Relaxed crystal structures

BaAu2Se2 (I41/amd), relaxed in r2SCAN:
{"group": "I4_1/amd", "origin": 2, "cell": {"a": 6.656, "c": 13.49}, "sites": [["Ba", "4a", 0, 0.75, 0.125], ["Au", "8d", 0, 0, 0.5], ["Se", "8e", 0, 0.25, 0.1188]]}

Ba2HfSe4 (I4/mmm), relaxed in r2SCAN:
{"group": "I4/mmm", "cell": {"a": 5.162, "c": 16.422}, "sites": [["Ba", "4e", 0, 0, 0.3585], ["Hf", "2a", 0, 0, 0], ["Se", "4c", 0, 0.5, 0], ["Se", "4e", 0, 0, 0.1638]]}

BaPtSe6 (R-3), relaxed in PBE:
{"group": "R-3", "cell": {"a": 8.948, "c": 9.103}, "sites": [["Pt", "3a", 0, 0, 0], ["Ba", "3b", 0, 0, 0.5], ["Se", "18f", 0.2205, 0.2019, 0.1828]]}

Tl2BaSnSe4 (I-42m), relaxed in r2SCAN:
{"group": "I-42m", "cell": {"a": 7.918, "c": 7.95}, "sites": [["Sn", "2a", 0, 0, 0], ["Ba", "2b", 0, 0, 0.5], ["Tl", "4c", 0, 0.5, 0], ["Se", "8i", 0.1864, 0.1864, 0.1871]]}

BaHgGe2Se6 (P1), relaxed in PBE:
{"group": "P1", "cell": {"a": 6.708, "b": 6.586, "c": 7.13, "alpha": 94.35, "beta": 105.46, "gamma": 99.84}, "sites": [["Ba", "1a", 0, 0, 0], ["Hg", "1a", 0.2081, 0.4536, 0.5669], ["Ge", "1a", 0.6006, 0.1536, 0.418], ["Ge", "1a", 0.4499, 0.6059, 0.1308], ["Se", "1a", 0.4281, 0.7671, 0.8405], ["Se", "1a", 0.8529, 0.3559, 0.6916], ["Se", "1a", 0.7394, 0.8402, 0.3738], ["Se", "1a", 0.2684, 0.0695, 0.4751], ["Se", "1a", 0.5578, 0.2737, 0.0964], ["Se", "1a", 0.1108, 0.5388, 0.18]]}

BaHgGe2Se6 (C2), relaxed in PBE:
{"group": "C2", "cell": {"a": 8.119, "b": 12.582, "c": 6.213, "beta": 100.46}, "sites": [["Ba", "2b", 0, 0.6, 0.5], ["Hg", "2a", 0, 0.2608, 0], ["Ge", "4c", 0.1511, 0.9817, 0.8005], ["Se", "4c", 0.2788, 0.135, -0.0225], ["Se", "2a", 0, 0.8665, 0], ["Se", "2b", 0, 1.0843, 0.5], ["Se", "4c", 0.3323, 0.8691, 0.6469]]}

BaAl2TiSe6 (P1), relaxed in PBE:
{"group": "P1", "cell": {"a": 6.667, "b": 6.692, "c": 6.659, "alpha": 100.77, "beta": 99.06, "gamma": 99.55}, "sites": [["Ba", "1a", 0, 0, 0], ["Ti", "1a", 0.1606, 0.4327, 0.5828], ["Al", "1a", 0.5881, 0.1493, 0.4249], ["Al", "1a", 0.4539, 0.5739, 0.1625], ["Se", "1a", 0.398, 0.7018, 0.8428], ["Se", "1a", 0.8429, 0.3849, 0.7096], ["Se", "1a", 0.7254, 0.8385, 0.3859], ["Se", "1a", 0.2545, 0.0978, 0.53], ["Se", "1a", 0.5348, 0.2357, 0.0923], ["Se", "1a", 0.1112, 0.5268, 0.2501]]}

BaAl2TeSe6 (P1), relaxed in PBE:
{"group": "P1", "cell": {"a": 6.651, "b": 6.506, "c": 7.897, "alpha": 93.12, "beta": 105.36, "gamma": 104.55}, "sites": [["Ba", "1a", 0, 0, 0], ["Te", "1a", 0.2769, 0.5073, 0.4561], ["Al", "1a", 0.6329, 0.1557, 0.3044], ["Al", "1a", 0.4504, 0.5823, 0.0421], ["Se", "1a", 0.4895, 0.7427, 0.7814], ["Se", "1a", 0.9254, 0.3909, 0.5462], ["Se", "1a", 0.7179, 0.818, 0.2947], ["Se", "1a", 0.3424, 0.1274, 0.446], ["Se", "1a", 0.5213, 0.2364, 0.0108], ["Se", "1a", 0.0925, 0.5211, 0.0737]]}

BaHgGe2Se6 (P1), relaxed in r2SCAN:
{"group": "P1", "cell": {"a": 6.633, "b": 6.537, "c": 7.002, "alpha": 94.96, "beta": 104.67, "gamma": 99.74}, "sites": [["Ba", "1a", 0, 0, 0], ["Hg", "1a", 0.2026, 0.4614, 0.5803], ["Ge", "1a", 0.5944, 0.1607, 0.4312], ["Ge", "1a", 0.4495, 0.6104, 0.1486], ["Se", "1a", 0.4322, 0.7679, 0.8574], ["Se", "1a", 0.8434, 0.367, 0.7034], ["Se", "1a", 0.734, 0.847, 0.3917], ["Se", "1a", 0.262, 0.0766, 0.4873], ["Se", "1a", 0.5582, 0.2807, 0.1099], ["Se", "1a", 0.1098, 0.5443, 0.1951]]}
